Relaxed surfaces of WZr3C4 (Cmmm)

Miller indices refer to the conventional cell with roughly a = 9.2 Å, b = 6.5 Å, c = 3.3 Å. A slab's termination, or an adsorbate's site, needn't be the most stable one. Unless it was free, the lattice is the bulk crystal's, which may come from another functional.

A (021) slab (20 C, 5 W and 15 Zr atoms), relaxed in r2SCAN:
40
Lattice="6.5072 0 0 0.0229 6.5071 0 0 0 24.3439" pbc="T T F"
Zr 1.651 1.645 7.645
Zr 4.892 1.64 7.62
C 3.329 3.317 7.632
C 6.453 3.33 7.565
Zr 1.657 4.886 7.62
C 3.353 6.442 7.565
C 6.457 6.434 7.573
W 4.909 4.891 7.826
C 4.855 1.688 9.834
C 1.705 4.849 9.834
C 4.883 4.866 9.785
Zr 0.048 0.048 9.941
Zr 3.256 0.039 9.916
C 1.691 1.685 9.87
W 3.239 3.227 9.926
Zr 0.05 3.255 9.916
C 3.245 3.233 12.089
C 3.24 0.053 12.172
W 1.652 1.646 12.172
Zr 4.906 1.646 12.172
C 0.064 3.24 12.172
Zr 1.663 4.9 12.172
Zr 4.917 4.9 12.172
C 0.059 0.059 12.255
Zr 3.254 0.037 14.428
W 0.065 0.065 14.418
Zr 3.256 3.244 14.403
Zr 0.049 3.254 14.428
C 1.613 1.607 14.474
C 4.956 1.604 14.51
C 1.622 4.95 14.51
C 4.951 4.934 14.559
W 4.926 4.908 16.518
Zr 1.653 1.647 16.699
Zr 4.919 1.653 16.724
Zr 1.67 4.913 16.724
C 6.505 6.482 16.712
C 3.377 3.366 16.771
C 6.481 3.358 16.778
C 3.381 6.47 16.778

A (100) slab (12 C, 3 W and 9 Zr atoms), relaxed in r2SCAN with the first 8 atoms held:
24
Lattice="3.2528 0 0 0 6.5316 0 0 0 26.5537" pbc="T T F"
W 0 0 12.093
C 1.626 1.544 12.093
Zr 0 3.266 12.093
C 1.626 4.987 12.093
C 0 0 14.319
Zr 1.626 1.633 14.39
Zr 1.626 4.899 14.39
C 0 3.266 14.461
Zr 0 0 7.54
C 1.626 1.76 7.473
C 1.626 4.772 7.473
W 0 3.266 7.723
C 0 3.266 9.688
C 0 0 9.767
Zr 1.626 1.588 9.841
Zr 1.626 4.944 9.841
Zr 0 0 16.643
C 1.626 1.717 16.707
W 0 3.266 16.668
C 1.626 4.815 16.707
Zr 1.626 1.633 18.908
C 0 3.266 18.866
Zr 1.626 4.898 18.908
C 0 0 18.989
